Relaxed structures from a DFT study of Sb substituting for Si at the (103)[010] symmetric tilt grain boundary in C11b WSi2

They can include metastable forms and reference structures, such as a clean host or a free molecule. Learned potentials proposed many of the starting structures, and made any amorphous part.

A periodic cell (SbSi139W70), relaxed in r2SCAN with the first 15 atoms held:
210
Lattice="8.029 -6.1993 0 8.029 6.1993 0 0 0 28.3494" pbc="T T T"
Si 8.029 -5.702 0
W 6.423 -3.681 0
W 9.635 -3.681 0
Si 4.817 -1.635 0
Si 8.029 -1.635 0
Si 11.241 -1.635 0
Si 3.212 0.497 0
Si 6.423 0.497 0
Si 9.635 0.497 0
Si 12.846 0.497 0
W 4.817 2.518 0
W 8.029 2.518 0
W 11.241 2.518 0
Si 6.423 4.564 0
Si 9.635 4.564 0
Si 8.029 -4.107 2.024
Si 3.212 -2.024 2.02
Si 6.423 -2.024 2.02
Si 9.635 -2.024 2.021
Si 12.846 -2.024 2.021
W 1.605 0.032 2.037
W 4.817 0.031 2.037
W 8.028 0.031 2.037
W 11.24 0.031 2.037
W 14.451 0.031 2.037
Si 3.212 2.093 2.024
Si 6.423 2.093 2.024
Si 9.635 2.093 2.023
Si 12.846 2.093 2.024
Si 8.029 4.175 2.02
W 4.817 -2.452 4.042
W 8.029 -2.452 4.043
W 11.24 -2.452 4.043
Si 3.212 -0.396 4.038
Si 6.424 -0.396 4.039
Si 9.635 -0.397 4.04
Si 12.846 -0.396 4.039
W 6.423 3.747 4.042
W 9.635 3.747 4.041
Si 8.029 5.803 4.038
Si 6.422 -4.512 4.052
Si 9.635 -4.512 4.053
Si 4.818 1.688 4.053
Si 8.03 1.687 4.052
Si 11.24 1.687 4.052
Si 8.03 3.315 6.048
Si 11.239 3.315 6.049
W 8.028 -4.945 6.061
Si 6.423 -2.885 6.051
Si 9.634 -2.884 6.051
Si 1.606 -0.805 6.068
Si 4.818 -0.805 6.068
Si 8.029 -0.805 6.071
Si 11.24 -0.805 6.071
Si 14.451 -0.805 6.068
W 3.212 1.254 6.061
W 6.424 1.254 6.061
W 9.634 1.253 6.063
W 12.845 1.254 6.061
Si 4.817 3.315 6.051
Si 4.81 -3.297 8.085
Si 8.026 -3.297 8.089
Si 11.243 -3.297 8.089
W 3.214 -1.237 8.072
W 6.423 -1.237 8.079
W 9.635 -1.238 8.082
W 12.846 -1.237 8.079
Si 1.605 0.823 8.066
Si 4.82 0.821 8.068
Si 8.029 0.821 8.074
Si 11.239 0.821 8.074
Si 14.449 0.821 8.068
Si 6.43 2.903 8.085
Si 9.635 2.899 8.091
W 8.026 4.962 8.072
Si 8.029 -5.799 10.09
W 6.413 -3.728 10.091
W 9.634 -3.728 10.102
Si 4.816 -1.672 10.09
Si 8.028 -1.666 10.092
Si 11.24 -1.666 10.092
Si 3.211 0.401 10.09
Si 6.425 0.412 10.104
Si 9.634 0.414 10.111
Si 12.843 0.412 10.104
W 4.827 2.471 10.091
W 8.027 2.467 10.105
W 11.242 2.467 10.105
Si 6.423 4.528 10.09
Si 9.634 4.521 10.079
W 1.606 -0.039 12.047
Si 7.967 -4.135 12.056
Si 3.206 -2.078 12.126
Si 6.412 -2.063 12.133
Si 9.634 -2.059 12.134
Si 12.857 -2.063 12.133
W 4.816 -0.011 12.105
W 8.027 -0.01 12.115
W 11.242 -0.01 12.115
W 14.453 -0.011 12.105
Si 6.426 2.04 12.137
Si 9.634 2.04 12.14
Si 12.842 2.04 12.137
Si 3.272 2.065 12.056
Si 8.034 4.122 12.126
Si 6.429 -4.566 14.175
Sb 9.635 -4.58 14.175
W 4.823 -2.508 14.175
W 7.993 -2.455 14.175
W 11.276 -2.455 14.175
Si 3.272 -0.533 14.175
Si 6.409 -0.454 14.175
Si 9.634 -0.461 14.175
Si 12.86 -0.453 14.175
Si 4.811 1.634 14.175
Si 8.028 1.642 14.175
Si 11.241 1.642 14.175
W 6.417 3.691 14.175
W 9.634 3.702 14.175
Si 7.967 5.667 14.175
Si 3.206 -2.078 16.224
Si 6.412 -2.063 16.217
Si 9.635 -2.059 16.216
Si 12.857 -2.063 16.217
W 4.817 -0.011 16.244
W 8.028 -0.01 16.235
W 11.242 -0.01 16.235
W 14.453 -0.011 16.245
Si 6.427 2.039 16.213
Si 9.634 2.04 16.21
Si 12.842 2.039 16.213
Si 8.034 4.122 16.224
Si 7.967 -4.135 16.294
W 1.606 -0.039 16.303
Si 3.272 2.065 16.294
W 9.635 -3.728 18.247
Si 6.426 0.411 18.245
Si 9.635 0.414 18.239
Si 12.844 0.411 18.246
W 8.027 2.467 18.245
W 11.242 2.467 18.245
Si 8.029 -5.799 18.26
W 6.414 -3.728 18.258
Si 4.816 -1.672 18.259
Si 8.028 -1.666 18.258
Si 11.241 -1.666 18.258
Si 3.211 0.4 18.26
W 4.827 2.471 18.258
Si 6.424 4.527 18.259
Si 9.634 4.52 18.27
Si 4.81 -3.297 20.264
Si 8.027 -3.298 20.261
Si 11.243 -3.298 20.261
W 3.215 -1.237 20.278
W 6.423 -1.237 20.271
W 9.635 -1.238 20.268
W 12.846 -1.237 20.271
Si 1.606 0.823 20.283
Si 4.82 0.821 20.282
Si 8.03 0.821 20.276
Si 11.24 0.821 20.276
Si 14.449 0.821 20.282
Si 6.43 2.903 20.264
Si 9.635 2.899 20.259
W 8.026 4.962 20.278
W 8.028 -4.945 22.288
Si 6.423 -2.885 22.299
Si 9.635 -2.884 22.298
Si 1.606 -0.805 22.282
Si 4.819 -0.805 22.282
Si 8.029 -0.805 22.279
Si 11.24 -0.805 22.279
Si 14.451 -0.805 22.282
W 3.212 1.254 22.288
W 6.425 1.254 22.289
W 9.635 1.253 22.287
W 12.845 1.254 22.289
Si 4.817 3.315 22.299
Si 8.03 3.315 22.301
Si 11.239 3.315 22.301
Si 6.423 -4.511 24.297
Si 9.635 -4.511 24.297
W 4.818 -2.452 24.308
W 8.029 -2.452 24.307
W 11.24 -2.452 24.307
Si 3.212 -0.396 24.311
Si 6.424 -0.396 24.311
Si 9.635 -0.397 24.31
Si 12.846 -0.396 24.31
Si 4.818 1.688 24.297
Si 8.03 1.688 24.297
Si 11.24 1.688 24.297
W 6.423 3.747 24.308
W 9.635 3.747 24.309
Si 8.029 5.803 24.311
Si 8.029 -4.106 26.326
Si 3.212 -2.024 26.329
Si 6.424 -2.024 26.329
Si 9.635 -2.024 26.329
Si 12.847 -2.024 26.329
W 1.605 0.032 26.313
W 4.817 0.032 26.313
W 8.029 0.031 26.313
W 11.24 0.031 26.313
W 14.452 0.032 26.313
Si 3.212 2.093 26.325
Si 6.423 2.093 26.326
Si 9.635 2.093 26.326
Si 12.847 2.093 26.326
Si 8.029 4.175 26.329

A periodic cell (SbSi139W70), relaxed in r2SCAN with the first 15 atoms held:
210
Lattice="8.029 -6.1993 0 8.029 6.1993 0 0 0 28.3494" pbc="T T T"
Si 8.029 -5.702 0
W 6.423 -3.681 0
W 9.635 -3.681 0
Si 4.817 -1.635 0
Si 8.029 -1.635 0
Si 11.241 -1.635 0
Si 3.212 0.497 0
Si 6.423 0.497 0
Si 9.635 0.497 0
Si 12.846 0.497 0
W 4.817 2.518 0
W 8.029 2.518 0
W 11.241 2.518 0
Si 6.423 4.564 0
Si 9.635 4.564 0
Si 8.029 -4.107 2.023
Si 3.211 -2.025 2.02
Si 6.423 -2.024 2.02
Si 9.635 -2.024 2.02
Si 12.847 -2.024 2.021
W 1.605 0.031 2.037
W 4.817 0.031 2.038
W 8.028 0.031 2.039
W 11.24 0.031 2.039
W 14.451 0.031 2.038
Si 3.212 2.093 2.023
Si 6.423 2.092 2.024
Si 9.635 2.092 2.024
Si 12.846 2.092 2.024
Si 8.03 4.175 2.02
W 4.816 -2.453 4.043
W 8.029 -2.452 4.045
W 11.241 -2.452 4.045
Si 3.21 -0.397 4.038
Si 6.423 -0.397 4.04
Si 9.635 -0.396 4.04
Si 12.847 -0.397 4.04
W 6.424 3.746 4.043
W 9.635 3.746 4.045
Si 8.03 5.803 4.038
Si 6.423 -4.512 4.053
Si 9.635 -4.512 4.053
Si 4.818 1.687 4.053
Si 8.029 1.687 4.055
Si 11.241 1.687 4.055
Si 6.42 -2.885 6.05
Si 9.634 -2.883 6.05
Si 4.819 3.314 6.05
W 8.027 -4.946 6.061
Si 1.606 -0.808 6.071
Si 4.81 -0.804 6.066
Si 8.027 -0.805 6.069
Si 11.242 -0.805 6.069
Si 14.459 -0.804 6.066
W 3.213 1.253 6.061
W 6.422 1.253 6.066
W 9.634 1.252 6.068
W 12.847 1.253 6.067
Si 8.029 3.313 6.054
Si 11.24 3.313 6.054
Si 4.815 -3.3 8.096
Si 8.031 -3.309 8.086
Si 11.238 -3.309 8.086
W 3.213 -1.242 8.084
W 6.414 -1.236 8.072
W 9.634 -1.237 8.084
W 12.856 -1.236 8.072
Si 1.605 0.81 8.066
Si 4.815 0.821 8.074
Si 8.028 0.826 8.074
Si 11.24 0.825 8.074
Si 14.454 0.821 8.074
Si 6.424 2.899 8.096
Si 9.634 2.901 8.099
W 8.027 4.957 8.084
Si 7.963 -1.646 10.028
Si 11.305 -1.646 10.028
Si 8.03 -5.799 10.106
W 9.634 -3.77 10.062
W 6.427 -3.731 10.114
Si 4.812 -1.675 10.1
Si 3.209 0.4 10.106
Si 6.411 0.421 10.109
Si 9.634 0.428 10.111
Si 12.857 0.421 10.109
W 4.813 2.468 10.114
W 8.027 2.471 10.111
W 11.241 2.471 10.111
Si 6.427 4.524 10.1
Si 9.634 4.523 10.104
Si 3.212 -2.077 12.15
Sb 9.634 -2.095 12.127
W 1.605 -0.015 12.126
W 4.823 -0.028 12.115
W 7.989 0.034 12.122
W 11.28 0.034 12.121
W 14.446 -0.028 12.115
Si 6.415 2.054 12.147
Si 9.634 2.05 12.149
Si 12.853 2.054 12.147
Si 8.027 4.122 12.15
Si 7.961 -4.24 12.167
Si 6.412 -2.075 12.153
Si 12.856 -2.075 12.153
Si 3.278 1.959 12.167
Si 6.41 -4.562 14.198
Si 9.634 -4.571 14.201
W 4.819 -2.498 14.184
W 8.002 -2.505 14.227
W 11.267 -2.504 14.227
Si 3.209 -0.478 14.186
Si 6.418 -0.467 14.19
Si 12.85 -0.467 14.19
Si 4.83 1.638 14.198
Si 8.021 1.648 14.187
Si 11.248 1.648 14.187
W 6.421 3.702 14.184
W 9.634 3.701 14.182
Si 8.03 5.721 14.186
Si 9.634 -0.415 14.271
Si 8.025 -4.16 16.23
Si 3.21 -2.072 16.219
Si 6.416 -2.071 16.234
Si 9.634 -2.074 16.237
Si 12.853 -2.07 16.234
W 1.606 -0.012 16.243
W 4.819 -0.013 16.237
W 14.451 -0.013 16.237
Si 3.214 2.04 16.23
Si 6.426 2.043 16.224
Si 9.634 2.044 16.222
Si 12.842 2.043 16.224
Si 8.03 4.127 16.219
W 8.029 -0.009 16.26
W 11.242 -0.009 16.26
Si 8.029 -5.788 18.246
W 9.635 -3.73 18.25
Si 3.211 0.412 18.246
W 8.029 2.472 18.247
W 11.241 2.472 18.247
W 6.421 -3.73 18.251
Si 4.814 -1.67 18.259
Si 8.027 -1.67 18.263
Si 11.242 -1.67 18.263
Si 6.419 0.414 18.251
Si 9.635 0.412 18.252
Si 12.85 0.414 18.251
W 4.819 2.47 18.251
Si 6.425 4.529 18.259
Si 9.634 4.528 18.256
Si 4.816 -3.298 20.258
Si 8.028 -3.298 20.259
Si 11.241 -3.298 20.259
W 3.211 -1.237 20.27
W 6.421 -1.237 20.272
W 9.635 -1.236 20.273
W 12.848 -1.237 20.272
Si 1.606 0.822 20.277
Si 4.816 0.822 20.278
Si 8.029 0.823 20.278
Si 11.241 0.822 20.278
Si 14.453 0.822 20.278
Si 6.424 2.902 20.258
Si 9.635 2.902 20.257
W 8.029 4.963 20.27
W 8.029 -4.945 22.287
Si 6.423 -2.884 22.298
Si 9.635 -2.884 22.298
Si 1.606 -0.804 22.279
Si 4.817 -0.804 22.279
Si 8.028 -0.804 22.279
Si 11.241 -0.804 22.279
Si 14.453 -0.804 22.279
W 3.211 1.255 22.287
W 6.423 1.255 22.287
W 9.635 1.255 22.286
W 12.846 1.255 22.287
Si 4.817 3.316 22.298
Si 8.029 3.316 22.297
Si 11.24 3.316 22.297
Si 6.424 -4.511 24.296
Si 9.635 -4.511 24.296
W 4.817 -2.452 24.306
W 8.029 -2.451 24.307
W 11.241 -2.451 24.307
Si 3.212 -0.396 24.309
Si 6.423 -0.395 24.309
Si 9.635 -0.396 24.309
Si 12.847 -0.395 24.309
Si 4.818 1.689 24.296
Si 8.029 1.688 24.296
Si 11.241 1.689 24.296
W 6.423 3.748 24.306
W 9.635 3.748 24.306
Si 8.029 5.804 24.309
Si 8.029 -4.106 26.325
Si 3.212 -2.024 26.328
Si 6.423 -2.024 26.328
Si 9.635 -2.024 26.328
Si 12.847 -2.024 26.328
W 1.606 0.032 26.312
W 4.817 0.032 26.312
W 8.029 0.032 26.312
W 11.24 0.032 26.312
W 14.452 0.032 26.312
Si 3.212 2.093 26.325
Si 6.423 2.093 26.325
Si 9.635 2.093 26.325
Si 12.847 2.093 26.325
Si 8.029 4.176 26.328

A periodic cell (SbSi139W70), relaxed in r2SCAN with the first 15 atoms held:
210
Lattice="8.029 -6.1993 0 8.029 6.1993 0 0 0 28.3494" pbc="T T T"
Si 8.029 -5.702 0
W 6.423 -3.681 0
W 9.635 -3.681 0
Si 4.817 -1.635 0
Si 8.029 -1.635 0
Si 11.241 -1.635 0
Si 3.212 0.497 0
Si 6.423 0.497 0
Si 9.635 0.497 0
Si 12.846 0.497 0
W 4.817 2.518 0
W 8.029 2.518 0
W 11.241 2.518 0
Si 6.423 4.564 0
Si 9.635 4.564 0
Si 8.029 -4.107 2.024
Si 3.212 -2.024 2.021
Si 6.423 -2.024 2.021
Si 9.635 -2.024 2.021
Si 12.846 -2.024 2.021
W 1.605 0.031 2.038
W 4.817 0.031 2.038
W 8.028 0.03 2.039
W 11.239 0.031 2.038
W 14.451 0.031 2.038
Si 3.212 2.092 2.024
Si 6.423 2.092 2.024
Si 9.634 2.092 2.024
Si 12.846 2.092 2.024
Si 8.029 4.175 2.02
W 4.817 -2.453 4.044
W 8.029 -2.453 4.045
W 11.241 -2.453 4.044
Si 3.212 -0.397 4.04
Si 6.423 -0.397 4.041
Si 9.634 -0.397 4.041
Si 12.846 -0.397 4.04
W 6.424 3.746 4.043
W 9.634 3.746 4.044
Si 8.029 5.803 4.039
Si 6.423 -4.512 4.053
Si 9.635 -4.512 4.053
Si 4.819 1.687 4.053
Si 8.029 1.686 4.054
Si 11.239 1.687 4.053
W 8.029 -4.947 6.062
Si 6.422 -2.885 6.051
Si 9.635 -2.885 6.051
Si 1.606 -0.807 6.069
Si 4.817 -0.806 6.071
Si 8.029 -0.806 6.073
Si 11.24 -0.806 6.071
Si 14.452 -0.807 6.069
W 3.214 1.252 6.061
W 6.423 1.252 6.066
W 9.634 1.252 6.066
W 12.843 1.252 6.061
Si 4.82 3.314 6.05
Si 8.029 3.311 6.051
Si 11.238 3.314 6.05
Si 4.807 -3.299 8.084
Si 8.029 -3.299 8.087
Si 11.25 -3.299 8.084
W 3.211 -1.241 8.08
W 6.422 -1.237 8.084
W 9.635 -1.238 8.084
W 12.847 -1.241 8.08
Si 1.613 0.821 8.064
Si 4.818 0.819 8.075
Si 8.028 0.819 8.078
Si 11.239 0.819 8.075
Si 14.445 0.821 8.064
Si 6.423 2.896 8.096
Si 9.634 2.896 8.096
W 8.029 4.956 8.081
Si 8.028 -5.839 10.06
W 6.394 -3.726 10.072
W 9.663 -3.726 10.072
Si 4.805 -1.667 10.089
Si 8.028 -1.662 10.089
Si 11.251 -1.667 10.089
Si 3.215 0.405 10.104
Si 6.421 0.414 10.113
Si 9.635 0.414 10.113
Si 12.842 0.405 10.104
W 4.816 2.464 10.11
W 8.029 2.463 10.114
W 11.241 2.464 10.11
Si 6.415 4.513 10.099
Si 9.642 4.513 10.1
Si 3.218 -2.09 12.146
Si 12.84 -2.089 12.146
Si 6.355 -1.994 12.139
Si 9.702 -1.994 12.14
W 1.641 -0.058 12.116
W 14.416 -0.058 12.116
W 4.809 -0.003 12.115
W 8.028 -0.014 12.129
W 11.248 -0.002 12.116
Si 3.221 2.037 12.141
Si 6.421 2.04 12.147
Si 9.635 2.04 12.147
Si 12.836 2.037 12.141
Si 8.028 4.113 12.148
Sb 8.029 -4.135 12.183
W 4.818 -2.5 14.182
W 8.029 -2.455 14.24
W 11.24 -2.5 14.182
Si 3.216 -0.479 14.186
Si 6.423 -0.459 14.196
Si 9.634 -0.459 14.196
Si 12.84 -0.479 14.186
Si 4.815 1.64 14.184
Si 8.029 1.644 14.185
Si 11.242 1.64 14.184
W 6.421 3.699 14.182
W 9.636 3.699 14.182
Si 8.028 5.715 14.195
Si 6.349 -4.577 14.267
Si 9.709 -4.577 14.267
Si 8.029 -4.154 16.231
Si 3.209 -2.07 16.218
Si 6.423 -2.069 16.232
Si 9.635 -2.069 16.232
Si 12.848 -2.07 16.218
W 4.818 -0.012 16.239
W 11.24 -0.012 16.24
Si 3.227 2.048 16.242
Si 6.425 2.043 16.218
Si 9.632 2.043 16.218
Si 12.83 2.048 16.242
Si 8.029 4.125 16.221
W 1.608 -0.013 16.254
W 8.03 -0.003 16.251
W 14.451 -0.013 16.253
Si 3.212 0.411 18.25
Si 6.424 0.414 18.245
Si 9.634 0.414 18.246
Si 12.846 0.411 18.25
W 4.82 2.471 18.247
W 8.029 2.473 18.247
W 11.239 2.471 18.247
Si 8.029 -5.786 18.252
W 6.421 -3.728 18.252
W 9.637 -3.728 18.252
Si 4.816 -1.668 18.26
Si 8.029 -1.668 18.26
Si 11.242 -1.668 18.26
Si 6.424 4.528 18.26
Si 9.634 4.528 18.26
Si 4.817 -3.297 20.259
Si 8.029 -3.296 20.259
Si 11.242 -3.297 20.259
W 3.212 -1.236 20.271
W 6.423 -1.235 20.27
W 9.636 -1.235 20.271
W 12.846 -1.236 20.271
Si 1.606 0.823 20.279
Si 4.818 0.823 20.277
Si 8.029 0.823 20.276
Si 11.24 0.823 20.277
Si 14.452 0.823 20.279
Si 6.425 2.903 20.259
Si 9.633 2.903 20.259
W 8.029 4.964 20.272
W 8.029 -4.944 22.287
Si 6.423 -2.883 22.297
Si 9.635 -2.883 22.297
Si 1.606 -0.803 22.279
Si 4.818 -0.804 22.279
Si 8.029 -0.803 22.278
Si 11.241 -0.804 22.279
Si 14.452 -0.803 22.279
W 3.212 1.255 22.286
W 6.423 1.255 22.286
W 9.635 1.255 22.286
W 12.846 1.255 22.286
Si 4.818 3.316 22.298
Si 8.029 3.317 22.298
Si 11.24 3.316 22.298
Si 6.424 -4.51 24.296
Si 9.635 -4.51 24.296
W 4.818 -2.451 24.306
W 8.029 -2.451 24.306
W 11.241 -2.451 24.306
Si 3.212 -0.395 24.309
Si 6.424 -0.395 24.309
Si 9.635 -0.395 24.309
Si 12.846 -0.395 24.309
Si 4.818 1.689 24.296
Si 8.029 1.689 24.296
Si 11.241 1.689 24.296
W 6.423 3.748 24.307
W 9.635 3.748 24.307
Si 8.029 5.805 24.309
Si 8.029 -4.106 26.325
Si 3.212 -2.023 26.328
Si 6.424 -2.023 26.328
Si 9.635 -2.023 26.328
Si 12.847 -2.023 26.328
W 1.606 0.032 26.312
W 4.817 0.032 26.312
W 8.029 0.032 26.312
W 11.24 0.032 26.312
W 14.452 0.032 26.312
Si 3.212 2.093 26.325
Si 6.424 2.093 26.325
Si 9.635 2.093 26.325
Si 12.847 2.093 26.325
Si 8.029 4.176 26.328

A periodic cell (SbSi139W70), relaxed in r2SCAN with the first 15 atoms held:
210
Lattice="8.029 -6.1993 0 8.029 6.1993 0 0 0 28.3494" pbc="T T T"
Si 8.029 -5.702 0
W 6.423 -3.681 0
W 9.635 -3.681 0
Si 4.817 -1.635 0
Si 8.029 -1.635 0
Si 11.241 -1.635 0
Si 3.212 0.497 0
Si 6.423 0.497 0
Si 9.635 0.497 0
Si 12.846 0.497 0
W 4.817 2.518 0
W 8.029 2.518 0
W 11.241 2.518 0
Si 6.423 4.564 0
Si 9.635 4.564 0
Si 8.029 -4.107 2.023
Si 3.212 -2.025 2.02
Si 6.423 -2.024 2.02
Si 9.635 -2.024 2.02
Si 12.847 -2.025 2.02
W 1.605 0.032 2.035
W 4.816 0.032 2.035
W 8.028 0.031 2.035
W 11.24 0.031 2.035
W 14.452 0.031 2.035
Si 3.212 2.093 2.023
Si 6.423 2.093 2.023
Si 9.635 2.093 2.024
Si 12.846 2.093 2.023
Si 8.029 4.175 2.02
W 4.817 -2.452 4.041
W 8.028 -2.452 4.04
W 11.241 -2.452 4.04
Si 3.211 -0.396 4.038
Si 6.422 -0.396 4.038
Si 9.635 -0.396 4.038
Si 12.847 -0.396 4.038
W 6.424 3.747 4.041
W 9.635 3.747 4.042
Si 8.03 5.803 4.038
Si 6.424 -4.512 4.051
Si 9.635 -4.511 4.051
Si 4.817 1.688 4.052
Si 8.029 1.688 4.052
Si 11.241 1.688 4.052
Si 6.422 -2.884 6.049
Si 9.634 -2.884 6.048
Si 4.818 3.315 6.049
W 8.03 -4.945 6.06
Si 1.606 -0.805 6.07
Si 4.815 -0.805 6.067
Si 8.027 -0.805 6.066
Si 11.242 -0.805 6.066
Si 14.455 -0.805 6.067
W 3.21 1.254 6.06
W 6.422 1.254 6.059
W 9.634 1.255 6.06
W 12.848 1.254 6.059
Si 8.029 3.315 6.051
Si 11.24 3.315 6.051
Si 4.818 -3.297 8.09
Si 8.029 -3.298 8.087
Si 11.24 -3.298 8.087
W 3.21 -1.237 8.079
W 6.417 -1.236 8.07
W 9.635 -1.237 8.067
W 12.852 -1.236 8.07
Si 1.605 0.821 8.072
Si 4.812 0.823 8.069
Si 8.027 0.823 8.067
Si 11.242 0.823 8.067
Si 14.457 0.824 8.069
Si 6.423 2.902 8.09
Si 9.635 2.901 8.091
W 8.03 4.963 8.079
Si 8.03 -5.789 10.109
W 6.425 -3.729 10.1
W 9.634 -3.73 10.102
Si 4.815 -1.671 10.093
Si 8.02 -1.667 10.075
Si 11.248 -1.667 10.075
Si 3.209 0.411 10.109
Si 6.408 0.414 10.085
Si 9.634 0.411 10.085
Si 12.861 0.414 10.085
W 4.814 2.47 10.1
W 8.027 2.473 10.098
W 11.242 2.473 10.098
Si 6.424 4.528 10.093
Si 9.634 4.528 10.097
W 7.992 0.002 12.045
W 11.276 0.002 12.045
Si 8.022 -4.165 12.139
Si 3.212 -2.071 12.135
Si 6.42 -2.07 12.13
Si 9.634 -2.11 12.08
Si 12.849 -2.07 12.13
W 1.606 -0.015 12.119
W 4.814 -0.014 12.111
W 14.455 -0.014 12.111
Si 3.217 2.034 12.138
Si 6.409 2.047 12.121
Si 12.86 2.047 12.12
Si 9.634 2.051 12.114
Si 8.027 4.128 12.135
Si 6.415 -4.569 14.175
Si 9.634 -4.562 14.175
W 4.829 -2.487 14.175
W 8.009 -2.527 14.175
W 11.26 -2.527 14.175
Si 3.21 -0.475 14.175
Si 6.416 -0.459 14.175
Si 12.852 -0.459 14.175
Sb 9.634 -0.366 14.175
Si 4.825 1.63 14.175
Si 7.952 1.709 14.175
Si 11.317 1.709 14.175
W 6.411 3.713 14.175
W 9.634 3.696 14.175
Si 8.029 5.725 14.175
Si 8.022 -4.166 16.212
Si 3.212 -2.071 16.215
Si 6.42 -2.07 16.22
Si 12.849 -2.07 16.22
W 1.606 -0.015 16.231
W 4.814 -0.014 16.238
W 14.456 -0.014 16.238
Si 3.217 2.034 16.212
Si 6.409 2.047 16.229
Si 12.86 2.047 16.229
Si 9.634 2.051 16.236
Si 8.028 4.128 16.215
Si 9.634 -2.109 16.27
W 7.993 0.002 16.305
W 11.277 0.001 16.305
Si 8.03 -5.789 18.241
W 6.426 -3.729 18.25
W 9.635 -3.73 18.248
Si 3.21 0.411 18.241
W 4.815 2.47 18.25
Si 4.815 -1.671 18.257
Si 8.02 -1.667 18.275
Si 11.248 -1.667 18.275
Si 6.408 0.414 18.265
Si 9.635 0.411 18.264
Si 12.861 0.414 18.265
W 8.027 2.473 18.252
W 11.242 2.473 18.252
Si 6.425 4.528 18.257
Si 9.634 4.527 18.253
Si 4.818 -3.297 20.26
Si 8.029 -3.298 20.262
Si 11.241 -3.298 20.262
W 3.21 -1.237 20.271
W 6.417 -1.236 20.28
W 9.635 -1.237 20.283
W 12.853 -1.236 20.279
Si 1.606 0.82 20.278
Si 4.812 0.823 20.281
Si 8.027 0.822 20.283
Si 11.242 0.823 20.283
Si 14.457 0.823 20.281
Si 6.423 2.902 20.26
Si 9.635 2.901 20.258
W 8.031 4.963 20.271
W 8.03 -4.945 22.29
Si 6.422 -2.884 22.301
Si 9.635 -2.884 22.302
Si 1.606 -0.805 22.28
Si 4.815 -0.805 22.282
Si 8.028 -0.804 22.283
Si 11.242 -0.804 22.283
Si 14.455 -0.805 22.282
W 3.21 1.255 22.29
W 6.422 1.255 22.29
W 9.635 1.255 22.29
W 12.848 1.254 22.29
Si 4.818 3.315 22.301
Si 8.029 3.315 22.298
Si 11.24 3.315 22.298
Si 6.424 -4.511 24.298
Si 9.635 -4.511 24.299
W 4.817 -2.452 24.309
W 8.029 -2.452 24.31
W 11.241 -2.452 24.31
Si 3.211 -0.396 24.311
Si 6.423 -0.396 24.312
Si 9.635 -0.396 24.312
Si 12.847 -0.396 24.311
Si 4.817 1.688 24.298
Si 8.029 1.688 24.298
Si 11.241 1.688 24.298
W 6.424 3.748 24.309
W 9.635 3.747 24.308
Si 8.03 5.803 24.311
Si 8.029 -4.106 26.326
Si 3.212 -2.024 26.329
Si 6.423 -2.024 26.33
Si 9.635 -2.024 26.33
Si 12.847 -2.024 26.329
W 1.605 0.032 26.314
W 4.817 0.032 26.314
W 8.028 0.032 26.314
W 11.24 0.032 26.314
W 14.452 0.032 26.314
Si 3.212 2.093 26.326
Si 6.423 2.093 26.326
Si 9.635 2.093 26.326
Si 12.847 2.093 26.326
Si 8.03 4.175 26.329
